AgCoI4 (C2)

AgCoI4 was derived from AgFeI4 (I-4; itself a constructed crystal) by replacing Fe by Co.

How was it computed?
VASP relaxed the cell in PBEsol, with PBE PAW potentials (Co, Ag, I), a 450 eV cutoff, Gaussian smearing of 0.02 eV. A copy was also relaxed with the machine-learned potential PET-OMat-S.

Computing times, on virtual CPUs of a shared AMD EPYC server
Method | k-points | One run
PBEsol (VASP) | 4×4×3 | 3.6 min on 12 CPUs
r2SCAN (VASP) | 4×4×3 | 16 min on 8 CPUs
HSE06 (VASP) | 2×2×2 | 10 min on 16 CPUs
PET-OMat-S | n/a | under 1 s on 1 CPU
One run is the wall time to compute the 12-atom cell from scratch, at fixed geometry with those k-points, plus any analysis of its bands, orbitals and charges, which differs between methods.

The formation energy's elemental references include the I2 molecule. Bulk AgCoI4 was computed with one antiparallel order, which can lower its symmetry. At its relaxed geometry under PBEsol, the parallel order ends about 25 meV per magnetic atom higher, and no other order was tried. A review of the runs doubts the band gap from HSE06 (VASP), as the run may have ended in a false, metastable or unconverged electronic or spin state.

What does the calculation predict?
Method | Formation energy (eV/atom) | Volume per atom (Å³)
PBEsol | −0.255 | 34.27
PET-OMat-S | −0.254 | 40.73

It has no band gap in PBEsol. PBEsol+DMFT in the program w2dynamics has no result, as it moved more charge than its fixed density allows.

What is known of its stability?
At 0 K, PET-OMat-S finds almost no stiffness against one strain.

Where are the atoms?
data_AgCoI4
_symmetry_space_group_name_H-M 'C2'
_symmetry_Int_Tables_number 5
_cell_length_a 8.439
_cell_length_b 11.444
_cell_length_c 5.988
_cell_angle_alpha 90
_cell_angle_beta 134.67
_cell_angle_gamma 90
loop_
_atom_site_label
_atom_site_fract_x
_atom_site_fract_y
_atom_site_fract_z
Co1 0 0.7486 0.5
Ag1 0 0.0018 0
I1 0.2757 0.1309 0.5434
I2 0.2372 0.369 0.0191

Co has 4 I at 2.48 Å; Ag has 4 I at 2.75 to 2.76 Å.